Relaxed point defects in LaAl6 (P42/mnm)

Each is one defect in a periodic cell, named by the atoms that it adds and removes. Nearby atoms may have rearranged, and its site needn't be the most stable one. Unless it was free, the lattice is the bulk crystal's, which may come from another functional.

One interstitial H atom (Al12HLa2), relaxed in r2SCAN with the lattice free:
15
Lattice="0 0 4.3582 8.0312 0.0057 0 0.0058 7.9036 0" pbc="T T T"
H 6.939 0.049 2.172
Al 2.789 0.762 2.172
Al 6.379 1.764 2.172
Al 0.817 2.794 2.172
La 4.066 3.968 2.172
Al 7.348 5.171 2.172
Al 1.778 6.229 2.172
Al 5.172 7.176 2.172
La 0.045 0.013 4.351
Al 4.793 1.22 4.351
Al 2.367 2.281 4.351
Al 6.904 3.253 4.351
Al 1.287 4.705 4.351
Al 5.768 5.674 4.351
Al 3.302 6.703 4.351
